Relaxed surfaces of Ra2BaTiO5 (Fmmm)

Miller indices refer to the conventional cell with roughly a = 10.7 Å, b = 10.4 Å, c = 11.9 Å. A slab's termination, or an adsorbate's site, needn't be the most stable one. Unless it was free, the lattice is the bulk crystal's, which may come from another functional.

A (111) slab (8 Ba, 40 O, 16 Ra and 8 Ti atoms), relaxed in r2SCAN with the first 30 atoms held:
72
Lattice="7.9862 0 0 1.0173 13.2222 0 0 0 28.6048" pbc="T T F"
Ra 4.502 0.845 12.274
Ra 1.017 7.456 12.274
O 7.592 5.147 12.451
O 4.107 11.758 12.451
Ra 0.509 0.253 12.717
Ti 6.756 3.561 12.72
Ra 5.01 6.865 12.717
Ti 3.272 10.172 12.72
O 4.973 3.778 13.01
O 1.488 10.389 13.01
Ba 2.29 3.879 13.145
Ba 6.791 10.49 13.145
O 7.592 2.856 14.165
O 4.107 9.467 14.165
O 2.76 1.44 14.302
O 7.261 8.051 14.302
O 5.914 0.024 14.44
O 2.429 6.635 14.44
Ba 7.731 5.612 15.46
Ba 4.247 12.223 15.46
O 5.048 5.712 15.595
O 1.563 12.324 15.595
Ra 5.01 2.626 15.888
Ti 3.264 5.93 15.885
Ra 1.526 9.237 15.888
Ti 7.766 12.541 15.885
O 2.429 4.344 16.154
O 6.931 10.955 16.154
Ra 1.017 2.034 16.331
Ra 5.519 8.646 16.331
O 2.847 10.002 8.444
O 1.061 2.348 8.543
O 5.933 8.999 8.554
Ba 3.329 7.777 8.854
Ba 6.8 0.858 9.211
O 3.979 1.141 9.203
O 8.524 7.474 9.376
Ra 4.731 11.235 9.482
Ti 2.169 1.356 9.566
Ti 6.732 7.832 9.626
Ra 0.484 4.664 9.768
O 5.784 6.255 9.781
Ra 0.9 10.467 9.875
O 2.288 13.037 9.928
Ra 4.433 3.985 10
O 2.7 5.457 11.006
O 7.33 12.418 10.989
O 2.243 2.297 11.137
O 6.825 2.592 11.164
O 6.733 8.661 11.265
O 3.397 9.027 11.317
O 6.624 0.464 17.287
O 3.288 0.829 17.34
O 3.195 6.898 17.441
O 7.778 7.194 17.468
O 7.321 4.033 17.599
O 3.708 10.295 17.616
Ra 5.587 5.505 18.605
O 0.764 9.676 18.677
Ra 2.152 12.245 18.729
O 4.236 3.235 18.824
Ra 1.55 4.827 18.837
Ti 3.288 1.659 18.979
Ti 7.852 8.135 19.039
Ra 6.307 11.478 19.123
O 1.497 2.017 19.229
O 6.042 8.35 19.401
Ba 3.22 8.633 19.394
Ba 6.692 1.714 19.751
O 4.088 0.492 20.051
O 0.973 7.143 20.061
O 8.191 12.711 20.161

A (011) slab (6 Ba, 30 O, 12 Ra and 6 Ti atoms), relaxed in r2SCAN with the first 22 atoms held:
54
Lattice="7.9983 0 0 0 10.5504 0 0 0 27.8249" pbc="T T F"
Ra 0.496 2.638 11.928
Ba 4.495 3.349 11.928
Ba 4.495 7.201 11.928
Ra 0.496 7.913 11.928
O 6.851 5.275 12.101
O 5.922 1.45 13.188
O 5.922 9.1 13.188
Ra 3.232 0 13.358
O 0.528 0 13.58
Ti 6.746 0 13.916
O 2.743 2.638 13.912
Ti 6.739 5.275 13.909
O 2.743 7.913 13.912
O 4.958 5.275 14.245
Ra 2.254 5.275 14.466
O 7.563 3.825 14.637
O 7.563 6.726 14.637
O 6.633 0 15.724
Ba 0.992 1.926 15.897
Ra 4.991 2.638 15.897
Ra 4.991 7.913 15.897
Ba 0.992 8.624 15.897
Ba 0.164 1.823 8.097
O 2.503 0.469 8.159
Ra 3.874 2.711 8.214
O 6.123 2.335 9.245
O 1.319 3.759 9.173
Ra 6.76 5.697 9.269
O 4.017 5.038 9.538
O 1.254 6.63 9.629
Ti 2.288 0.086 9.918
Ti 2.217 5.188 9.954
O 0.497 0.356 10.222
O 6.298 7.89 10.281
Ra 5.784 10.356 10.463
O 3.16 1.519 10.666
O 3.06 9.247 10.789
O 2.249 4.962 11.755
O 3.238 0.313 16.07
O 2.427 6.579 17.036
O 2.326 3.756 17.159
Ra 7.701 5.47 17.362
O 7.186 7.935 17.544
O 4.99 4.919 17.603
Ti 3.269 0.088 17.87
Ti 3.199 5.19 17.907
O 4.232 9.195 18.196
O 1.469 0.237 18.287
O 7.362 2.94 18.58
Ra 6.725 10.129 18.556
O 4.167 1.517 18.651
Ra 1.612 2.564 19.611
Ba 5.322 3.452 19.728
O 2.984 4.806 19.666

A (101) slab (6 Ba, 30 O, 12 Ra and 6 Ti atoms), relaxed in r2SCAN with the first 24 atoms held:
54
Lattice="7.9862 0 0 0 10.5869 0 0 0 27.8017" pbc="T T F"
O 2.115 0 11.752
Ra 4.502 1.908 11.921
Ra 0.509 2.647 11.921
Ra 0.509 7.94 11.921
Ra 4.502 8.679 11.921
O 6.889 0 12.089
O 5.914 3.863 13.163
O 5.914 6.724 13.163
Ba 3.229 5.293 13.367
O 0.546 5.293 13.535
Ti 6.756 0 13.904
O 2.76 2.647 13.901
Ti 6.749 5.293 13.897
O 2.76 7.94 13.901
O 4.973 0 14.267
Ba 2.29 0 14.435
O 7.592 1.43 14.639
O 7.592 9.156 14.639
O 6.616 5.293 15.713
Ra 5.01 2.647 15.881
Ra 1.017 3.386 15.881
Ra 1.017 7.201 15.881
Ra 5.01 7.94 15.881
O 3.404 5.293 16.05
Ra 0.319 3.318 8.161
O 2.259 5.293 8.197
Ra 0.319 7.269 8.161
O 1.241 1.409 9.368
O 1.241 9.178 9.368
Ba 6.689 0 9.532
O 4.062 0 9.719
Ti 2.254 0 9.94
O 6.538 2.828 9.869
O 6.538 7.759 9.869
Ti 2.269 5.293 10.011
O 0.426 5.293 10.209
Ba 5.77 5.293 10.529
O 2.995 3.886 10.876
O 2.995 6.701 10.876
O 2.624 1.458 16.958
O 2.624 9.129 16.958
O 5.133 0 17.454
Ba 7.609 0 17.605
Ti 3.352 0 17.763
Ti 3.47 5.293 17.86
O 7.844 2.642 18.179
O 7.844 7.945 18.179
O 4.365 3.833 18.396
Ba 6.843 5.293 18.424
O 4.365 6.754 18.396
O 1.737 5.293 18.516
O 2.607 0 19.433
Ra 2.016 2.628 19.483
Ra 2.016 7.959 19.483

A (311) slab (8 Ba, 40 O, 16 Ra and 8 Ti atoms), relaxed in r2SCAN with the first 25 atoms held:
72
Lattice="7.9983 0 0 2.5118 13.0213 0 0 0 29.2386" pbc="T T F"
O 7.47 5.138 12.343
Ra 4.766 4.936 12.432
Ba 2.512 12.241 12.858
O 8.758 10.139 13.012
Ba 7.007 8.036 13.165
Ra 2.241 2.32 13.591
O 7.535 2.118 13.681
Ti 5.755 1.811 13.817
O 2.076 5.367 13.827
Ra 3.008 8.325 13.815
O 5.58 9.957 14.391
O 5.642 0.157 14.55
O 5.255 6.511 14.619
O 4.868 12.864 14.689
O 4.93 3.064 14.848
Ra 7.502 4.697 15.423
O 8.434 7.654 15.411
Ti 4.755 11.21 15.422
Ra 8.269 10.701 15.648
O 2.975 10.903 15.558
Ba 3.503 4.985 16.074
O 1.752 2.883 16.227
Ba 7.998 0.78 16.38
Ra 5.744 8.086 16.806
O 3.04 7.884 16.896
O 9.357 11.574 8.264
O 6.149 1.527 8.845
O 3.878 8.786 9.026
Ra 3.955 12.086 9.083
Ti 8.368 12.793 9.134
Ra 3.088 6.276 9.279
O 6.543 12.637 9.348
O 5.129 4.904 9.688
Ba 6.908 6.453 9.846
Ba 3.74 2.223 9.901
Ra 9.221 9.743 10.347
O 6.631 9.015 10.379
Ti 4.807 9.02 10.534
Ra 7.557 2.46 10.818
O 9.026 12.511 10.842
O 1.631 0.883 10.993
O 2.019 4.297 11.017
O 9.311 7.065 11.328
O 4.568 7.425 11.384
O 4.043 10.463 11.366
O 4.92 1.95 12.167
Ti 1.249 5.459 12.21
Ra 6.582 11.966 12.298
Ti 9.273 7.508 17.041
O 5.609 11.055 16.996
Ra 3.875 1.099 17.183
O 5.861 5.468 17.457
O 8.986 5.817 17.526
O 6.703 2.574 17.862
O 8.871 12.157 17.963
O 8.479 8.721 18.159
O 1.465 0.37 18.357
O 3.992 3.629 18.483
Ti 5.757 4.006 18.52
Ra 2.967 10.39 18.499
Ra 1.409 3.536 19.175
O 5.367 8.477 19.385
Ba 6.669 10.665 19.452
O 3.906 0.35 19.876
Ra 6.57 0.865 20.02
Ti 2.075 0.189 20.09
O 6.366 4.504 20.136
Ra 7.747 6.792 20.09
Ba 4.168 6.376 20.287
O 4.282 11.475 20.446
O 1.956 5.861 20.491
O 1.054 1.407 20.927

A (111) slab (8 Ba, 40 O, 16 Ra and 8 Ti atoms), relaxed in r2SCAN with the first 30 atoms held:
72
Lattice="7.9862 0 0 1.0173 13.2222 0 0 0 28.6048" pbc="T T F"
Ba 7.731 5.612 12.289
Ba 4.247 12.223 12.289
O 5.048 5.712 12.424
O 1.563 12.324 12.424
Ra 5.01 2.626 12.717
Ti 3.264 5.93 12.714
Ra 1.526 9.237 12.717
Ti 7.766 12.541 12.714
O 2.429 4.344 12.983
O 6.931 10.955 12.983
Ra 1.017 2.034 13.159
Ra 5.519 8.646 13.159
O 6.616 0.406 14.167
O 3.132 7.017 14.167
O 7.261 3.812 14.302
O 3.777 10.424 14.302
O 3.404 0.608 14.437
O 7.906 7.219 14.437
Ra 5.519 5.591 15.445
Ra 2.035 12.202 15.445
O 4.107 3.281 15.622
O 8.609 9.892 15.622
Ti 3.272 1.695 15.891
Ra 1.526 4.999 15.888
Ti 7.774 8.306 15.891
Ra 6.028 11.61 15.888
O 1.488 1.913 16.181
O 5.99 8.524 16.181
Ba 6.791 2.013 16.316
Ba 3.307 8.624 16.316
O 2.89 5.573 8.499
O 7.099 1.972 8.597
O 3.787 8.794 8.555
Ra 1.248 7.33 8.801
Ra 4.544 0.875 9.065
O 4.146 11.788 9.288
O 7.5 5.077 9.364
Ra 4.986 6.548 9.494
Ti 3.329 10.163 9.59
Ra 0.617 0.087 9.74
Ti 6.789 3.409 9.654
O 1.483 10.359 9.719
O 4.99 3.435 9.989
Ba 2.231 3.907 10.011
Ba 6.828 10.279 10.072
O 2.669 1.337 10.865
O 7.225 8.189 11.031
O 7.555 2.979 11.247
O 4.008 9.765 11.243
O 6.968 13.172 11.192
O 2.369 6.676 11.327
O 0.683 7.56 17.278
O 4.07 1.064 17.412
O 7.03 4.471 17.361
O 3.483 11.257 17.358
O 3.813 6.047 17.573
O 8.369 12.899 17.74
Ba 4.21 3.957 18.533
Ba 0.821 10.329 18.594
O 6.048 10.801 18.616
Ra 1.417 0.926 18.865
O 1.568 3.877 18.885
Ti 7.709 4.073 19.015
Ti 4.249 10.828 18.95
Ra 6.052 7.688 19.111
O 3.538 9.159 19.241
O 6.892 2.448 19.317
Ra 5.477 0.139 19.54
Ra 1.803 6.906 19.803
O 7.251 5.442 20.049
O 3.939 12.264 20.008
O 8.148 8.663 20.106

A (131) slab (8 Ba, 40 O, 16 Ra and 8 Ti atoms), relaxed in r2SCAN with the first 27 atoms held:
72
Lattice="7.9862 0 0 -2.4672 13.0075 0 0 0 29.215" pbc="T T F"
O 2.429 4.644 12.195
O 4.973 1.453 12.339
Ba 2.29 1.606 12.407
Ra 5.519 7.321 12.865
O 3.777 9.431 12.996
Ra 2.035 11.541 13.127
Ba -0.255 4.248 13.584
O 5.048 4.402 13.653
O 7.592 1.21 13.797
Ti 3.264 4.733 13.8
Ra -1.959 11.24 13.802
O 0.623 9.61 14.407
O 3.132 6.391 14.539
O 2.76 0.041 14.608
O -0.08 6.699 14.676
O 2.429 3.48 14.808
Ra 5.01 1.85 15.413
Ti -0.212 8.357 15.415
O 3.446 11.88 15.418
O 5.99 8.688 15.562
Ba 3.307 8.842 15.631
Ra 1.017 1.549 16.088
O 7.261 3.659 16.219
Ra 5.519 5.769 16.35
Ba 0.762 11.484 16.808
O -1.921 11.637 16.876
O 0.623 8.446 17.02
O 4.47 8.142 8.368
O 3.785 5.151 8.794
O -1.06 10.869 8.958
Ti 3.391 6.886 9.091
Ba -1.005 7.517 9.136
O 1.545 6.996 9.165
Ra 0.596 0.324 9.278
Ra 4.464 0.137 9.699
O 2.612 1.763 9.751
Ra 1.272 4.336 9.793
O 1.677 10.551 10.299
Ba 4.244 9.829 10.405
Ti -0.15 10.593 10.462
Ra 5.067 4.122 10.804
O 3.889 7.138 10.845
O 7.515 2.325 11.038
O -0.86 5.738 10.98
O -0.951 9.167 11.291
O -0.373 12.198 11.319
O 4.368 12.54 11.274
Ti 6.75 1.129 12.194
Ra 1.581 7.603 12.295
Ti 4.302 12.016 17.032
Ra 1.415 5.456 17.196
O 3.438 1.049 17.525
O 6.487 0.695 17.55
O 4.233 3.961 17.947
O 3.833 7.404 17.941
O 3.499 10.799 18.133
O -0.962 6.203 18.36
O 1.507 2.902 18.527
Ra 6.049 9.174 18.502
Ti 3.271 2.522 18.577
Ba 6.937 3.013 19.147
O 0.296 11.059 19.263
Ra 1.773 8.877 19.503
Ba 4.108 5.685 19.94
O 1.437 6.115 19.922
Ra 2.78 12.806 20.008
Ti -0.404 6.304 20.108
O 3.826 2.018 20.204
Ra 1.65 0.17 20.453
O 7.366 0.86 20.483
O -0.721 8.028 20.506
O 6.481 5.066 20.83

A (101) slab (6 Ba, 30 O, 12 Ra and 6 Ti atoms), relaxed in r2SCAN with the first 24 atoms held:
54
Lattice="7.9862 0 0 0 10.5869 0 0 0 27.8017" pbc="T T F"
O 2.115 0 11.752
Ra 4.502 1.908 11.921
Ra 0.509 2.647 11.921
Ra 0.509 7.94 11.921
Ra 4.502 8.679 11.921
O 6.889 0 12.089
O 5.914 3.863 13.163
O 5.914 6.724 13.163
Ba 3.229 5.293 13.367
O 0.546 5.293 13.535
Ti 6.756 0 13.904
O 2.76 2.647 13.901
Ti 6.749 5.293 13.897
O 2.76 7.94 13.901
O 4.973 0 14.267
Ba 2.29 0 14.435
O 7.592 1.43 14.639
O 7.592 9.156 14.639
O 6.616 5.293 15.713
Ra 5.01 2.647 15.881
Ra 1.017 3.386 15.881
Ra 1.017 7.201 15.881
Ra 5.01 7.94 15.881
O 3.404 5.293 16.05
Ra 0.077 3.481 8.055
O 2.488 4.812 8.214
Ra 3.81 2.557 8.262
O 1.249 1.515 9.276
O 5.99 3.069 9.349
Ba 6.72 10.019 9.309
O 3.941 0.188 9.518
O 1.164 9.198 9.467
Ti 2.133 0.009 9.934
Ti 2.237 5.203 9.967
O 0.432 4.959 10.221
O 6.325 7.874 10.183
Ba 5.761 5.498 10.506
O 3.029 3.757 10.749
O 3.044 6.559 10.866
O 2.475 9.322 16.935
O 2.49 1.537 17.052
Ba 7.744 10.382 17.295
O 5.087 0.335 17.581
O 7.18 8.007 17.619
Ti 3.282 0.091 17.835
Ti 3.386 5.284 17.868
O 1.578 5.105 18.283
O 4.355 6.683 18.334
O 7.515 2.225 18.453
O 4.27 3.779 18.525
Ba 6.785 5.862 18.493
Ra 1.709 2.737 19.54
O 3.031 0.482 19.588
Ra 5.442 1.813 19.746

A (110) slab (6 Ba, 30 O, 12 Ra and 6 Ti atoms), relaxed in r2SCAN with the first 18 atoms held:
54
Lattice="7.4732 0 0 0 11.9919 0 0 0 26.1217" pbc="T T F"
Ba 1.385 0 11.697
Ra 6.148 5.996 11.714
O 1.05 4.092 12.034
O 1.05 7.9 12.034
O 6.486 1.881 12.051
O 6.486 10.111 12.051
O 3.762 0 13.061
Ti 0.026 2.993 13.061
Ra 3.762 2.998 13.061
O 3.762 5.996 13.061
Ti 0.026 8.999 13.061
Ra 3.762 8.994 13.061
O 1.039 1.881 14.071
O 6.475 4.092 14.088
O 6.475 7.9 14.088
O 1.039 10.111 14.071
Ba 6.139 0 14.425
Ra 1.377 5.996 14.408
Ra 2.658 0 7.71
O 2.292 2.862 8.004
O 2.292 9.13 8.004
Ba 5.462 5.996 8.059
O 4.944 1.788 8.531
O 4.944 10.204 8.531
Ti 3.656 2.85 9.183
Ti 3.656 9.142 9.183
O 0.618 0 9.269
Ra 0.018 2.651 9.33
O 7.369 5.996 9.345
Ra 0.018 9.341 9.33
O 4.406 4.456 9.761
O 4.406 7.536 9.761
O 2.972 1.913 10.591
Ba 2.306 5.996 10.574
O 2.972 10.079 10.591
Ra 5.048 0 10.697
Ra 2.477 0 15.424
O 4.553 1.913 15.53
Ba 5.218 5.996 15.548
O 4.553 10.079 15.53
O 3.119 4.456 16.361
O 3.119 7.536 16.361
Ra 0.033 2.651 16.791
O 0.156 5.996 16.777
Ra 0.033 9.341 16.791
O 6.907 0 16.853
Ti 3.869 2.85 16.938
Ti 3.869 9.142 16.938
O 2.581 1.788 17.591
O 2.581 10.204 17.591
O 5.233 2.862 18.118
Ba 2.063 5.996 18.063
O 5.233 9.13 18.118
Ra 4.867 0 18.412

A (021) slab (10 Ba, 50 O, 20 Ra and 10 Ti atoms), relaxed in r2SCAN with the first 32 atoms held:
90
Lattice="10.5504 0 0 -5.2752 13.1083 0 0 0 28.0308" pbc="T T F"
O 5.275 7.69 11.947
O 0 1.05 12.143
Ra 0 9.603 12.27
O 3.825 5.089 12.363
O 6.726 5.089 12.363
Ti 0 6.086 12.803
Ti 5.275 6.095 12.807
Ra -2.638 12.645 12.805
Ra 2.638 12.645 12.805
O -1.45 7.092 13.247
O 1.45 7.092 13.247
Ra 5.275 2.577 13.339
O 5.275 11.131 13.466
O 0 4.49 13.662
O 2.638 2.279 14.015
O 7.913 2.279 14.015
Ba -3.349 8.833 14.015
Ba 3.349 8.833 14.015
O 5.275 0.067 14.369
O 5.275 6.535 14.565
Ra 0 1.98 14.691
O -1.45 10.574 14.784
O 1.45 10.574 14.784
Ra 2.638 5.022 15.226
Ra 7.913 5.022 15.226
Ti 0 11.58 15.228
Ti 5.275 11.571 15.224
O -3.825 12.577 15.668
O 3.825 12.577 15.668
Ra 0 8.063 15.761
O 5.275 3.508 15.888
O 5.275 9.976 16.083
Ti 5.252 8.176 8.034
Ra 2.569 1.576 8.447
O 6.717 9.003 8.537
O 3.823 9.071 8.506
Ra -0.102 4.597 8.59
O 4.907 0.202 8.656
O 5.174 6.645 8.846
O 2.597 4.017 9.177
Ba -1.866 10.772 9.315
Ba 1.914 10.83 9.331
O 8.056 4.736 9.435
O 0.024 2.162 9.497
O 0.006 9.183 9.648
Ra 5.456 4.125 9.651
O -3.869 12.711 9.994
O 3.755 12.568 10.262
Ti -0.092 0.556 10.397
Ti 5.259 0.598 10.382
Ra -2.623 7.133 10.493
Ra 2.64 7.18 10.503
O 3.753 1.487 10.928
O 6.584 1.76 10.862
Ra 5.293 10.26 10.866
O 0.105 5.702 11.019
O 0.151 12.111 11.236
Ba 8.595 3.258 11.594
O 2.658 9.746 11.568
O -2.617 9.999 11.62
Ba 1.924 3.33 11.682
Ba 3.351 1.228 16.349
Ba 7.231 1.3 16.437
O 2.617 7.667 16.411
O -2.658 7.92 16.462
O -0.151 5.555 16.795
O -0.105 11.964 17.011
O 1.522 3.071 17.102
O 9.242 2.797 17.169
Ra 5.258 7.406 17.164
Ra -2.64 10.486 17.528
Ra 2.623 10.533 17.538
Ti 0.016 3.96 17.649
Ti 5.367 4.002 17.634
O 6.795 5.098 17.769
O 3.869 4.955 18.036
Ra 10.369 0.432 18.38
O -0.006 8.483 18.383
O 5.251 2.396 18.534
O 2.494 12.93 18.596
Ba -1.914 6.836 18.7
Ba 1.866 6.894 18.716
O 2.678 0.54 18.854
O 5.376 11.021 19.185
O 0.368 4.356 19.375
Ra 0.102 13.069 19.44
O 6.728 8.595 19.525
O 3.834 8.663 19.494
Ra 2.706 2.982 19.584
Ti 5.298 9.49 19.997

A (113) slab (8 Ba, 40 O, 16 Ra and 8 Ti atoms), relaxed in r2SCAN with the first 35 atoms held:
72
Lattice="7.4732 0 0 3.6978 12.7126 0 0 0 31.1798" pbc="T T F"
O 8.461 6.586 12.437
O 4.711 10.935 12.645
Ra 5.075 2.107 12.7
Ra 3.711 8.004 12.946
Ti 7.447 8.001 12.942
Ba 1.36 1.203 13.184
O 4.747 5.099 13.259
O 8.471 9.426 13.427
O 3.737 0 13.827
O 2.7 3.287 14.228
O 6.424 7.614 14.396
Ba 9.811 11.51 14.471
Ti 3.724 4.711 14.713
Ra 7.46 4.709 14.709
O 6.46 1.777 15.01
Ra 6.096 10.605 14.955
O 2.71 6.126 15.218
O 3.711 9.418 15.59
O 4.711 12.709 15.962
O 4.737 4.346 16.17
Ra 8.799 8.23 16.225
Ra 3.737 1.414 16.471
Ti 7.473 1.412 16.467
Ba 5.083 7.326 16.709
O 8.471 11.221 16.784
O 1.024 2.836 16.952
O 7.46 6.123 17.352
O 6.424 9.41 17.753
O 6.449 1.024 17.921
Ba 2.364 4.92 17.996
Ra 3.711 10.832 18.233
Ti 7.447 10.834 18.238
Ra 6.122 4.016 18.479
O 2.71 7.9 18.534
O 6.434 12.249 18.742
O 4.516 0.73 8.891
O 2.039 2.912 8.882
O 7.366 9.375 8.895
Ra 4.986 8.939 9.081
Ra 7.218 1.572 9.386
Ti 3.555 2.101 9.517
O 4.749 11.643 9.796
Ba 8.882 7.909 9.854
O 4.829 3.308 10.108
O 3.77 6.748 10.406
Ra 7.477 11.507 10.686
O 10.224 9.778 10.801
Ba 5.924 5.436 10.971
O 2.891 1.508 11.138
Ti 3.7 11.278 11.199
Ra 2.297 4.456 11.267
O 6.36 8.238 11.518
O 6.495 0.04 11.668
O 7.497 3.398 12.139
O 3.733 2.77 19.458
O 4.681 6.117 19.595
Ra 1.401 1.767 19.876
O 8.354 10.505 19.857
O 8.307 4.638 20.02
Ra 7.445 7.225 19.99
Ti 3.682 7.582 20.008
Ba 5.267 0.826 20.173
O 4.629 9.097 20.526
O 3.779 11.965 20.903
O 6.411 2.861 21.163
Ba 5.937 11.043 21.217
O 2.503 7.372 21.335
Ti 7.66 4.135 21.688
Ra 4.026 4.453 21.756
Ra 9.91 9.991 21.927
O 6.728 5.566 22.203
O 1.68 3.351 22.368

A (100) slab (4 Ba, 20 O, 8 Ra and 4 Ti atoms), relaxed in r2SCAN with the first 10 atoms held:
36
Lattice="7.9983 0 0 -0.9916 7.9366 0 0 0 26.4704" pbc="T T F"
O 6.571 1.26 12.048
O 0.435 6.677 12.048
Ba 3.503 3.968 12.524
Ra 3.999 0 13.235
O 1.752 1.984 13.235
Ra -0.496 3.968 13.235
O 5.255 5.952 13.235
Ba 0 0 13.947
O 4.93 2.708 14.422
O 2.076 5.228 14.422
O 4.418 5.863 8.132
Ra 3.14 7.88 8.169
Ba 3.527 3.933 8.823
O 6.301 1.152 9.177
O 0.85 6.966 9.216
Ra 5.878 6.432 10.427
O 1.391 4.165 10.517
O 3.858 1.598 10.618
Ti 5.649 1.959 10.63
O 5.626 3.784 10.628
Ti 1.394 6.008 10.638
Ra 1.15 1.468 10.703
O 3.151 6.357 10.856
O 7.645 2.388 15.614
Ti 5.889 2.04 15.832
Ra 4.653 5.437 15.767
Ti 1.154 5.927 15.84
O 1.131 7.753 15.842
O -0.637 5.566 15.853
O 5.886 0.196 15.953
Ra 2.375 2.464 16.043
O 5.345 2.998 17.254
O 1.806 5.12 17.293
Ba -0.968 7.902 17.647
O 0.915 1.894 18.339
Ra -0.364 3.912 18.301

A (331) slab (10 Ba, 50 O, 20 Ra and 10 Ti atoms), relaxed in r2SCAN with the first 35 atoms held:
90
Lattice="7.4732 0 0 3.7237 18.3719 0 0 0 29.3272" pbc="T T F"
Ba 9.863 16.575 12.341
O 1.039 0.116 12.376
O 6.475 2.278 12.843
Ra 3.762 7.286 12.834
Ti 7.499 7.291 12.835
O 6.486 12.268 12.838
O 8.523 14.437 13.271
Ra 6.148 16.366 13.345
O 3.762 10.221 13.444
Ra 1.377 4.077 13.543
O 6.475 6.006 13.618
O 8.523 18.165 14.045
O 8.512 8.175 14.05
Ra 3.762 13.157 14.054
Ti 7.499 13.152 14.053
O 2.762 1.955 14.512
Ba 5.135 3.868 14.547
O 3.762 16.092 14.664
Ba 6.139 9.944 14.78
O 8.512 11.857 14.815
Ti 3.775 0.66 15.274
Ra 7.512 0.655 15.273
O 2.762 5.637 15.277
O 6.475 14.019 15.282
O 4.799 7.807 15.71
Ra 2.424 9.735 15.784
O 7.512 3.591 15.883
Ra 8.85 15.818 15.982
O 6.475 17.747 16.057
O 4.789 1.544 16.489
Ti 3.775 6.521 16.492
Ra 7.512 6.526 16.493
O 4.799 11.534 16.484
O 10.235 13.696 16.951
Ba 5.135 15.61 16.986
O 2.124 8.299 8.138
Ra 2.267 10.988 8.29
O 4.803 9.267 8.628
O 7.519 5.414 8.974
Ra 7.174 7.881 9.023
Ti 3.557 8.127 9.236
O 5.248 14.426 9.254
Ba 2.16 4.799 9.724
Ba 5.009 17.039 9.7
O 4.253 6.513 9.811
O 7.832 11.176 9.823
O 10.047 15.307 9.986
Ra 7.637 14.039 10.377
Ti 3.85 14.11 10.36
O 6.344 0.546 10.548
O 3.133 12.417 10.514
O 3.024 8.998 10.743
Ra 5.974 4.615 10.757
O 1.226 2.592 10.871
Ra 5.299 10.726 10.881
O 7.014 16.82 10.961
Ti 7.499 1.412 11.594
Ra 3.785 1.323 11.718
O 8.583 6.371 11.727
Ba 9.009 10.552 12.009
O 4.434 14.754 11.97
O 6.445 8.54 12.061
O 3.82 4.173 12.367
Ba 2.281 3.287 17.16
O 4.823 5.317 17.333
O 7.422 9.699 17.426
Ra 7.473 12.605 17.548
O 10.539 17.404 17.5
Ti 3.795 12.41 17.733
O 2.832 7.489 17.763
Ra 6.062 3.098 18.249
Ra 5.142 9.229 18.335
O 8.053 15.405 18.501
O 2.795 11.095 18.576
O 8.331 4.905 18.687
O 0.746 1.443 18.811
O 4.949 13.308 18.754
Ra 7.489 17.969 18.881
Ti 3.745 18.102 19.029
O 6.67 7.305 19.372
Ba 8.871 8.97 19.365
O 5.023 16.908 19.407
O 3.454 3.231 19.609
Ba 10.134 15.169 19.632
Ra 4.05 5.673 20.036
Ti 7.69 5.923 20.061
O 9.851 17.851 20.18
Ra 1.378 2.854 20.883
O 6.699 4.691 20.922
O 1.678 6.652 20.854
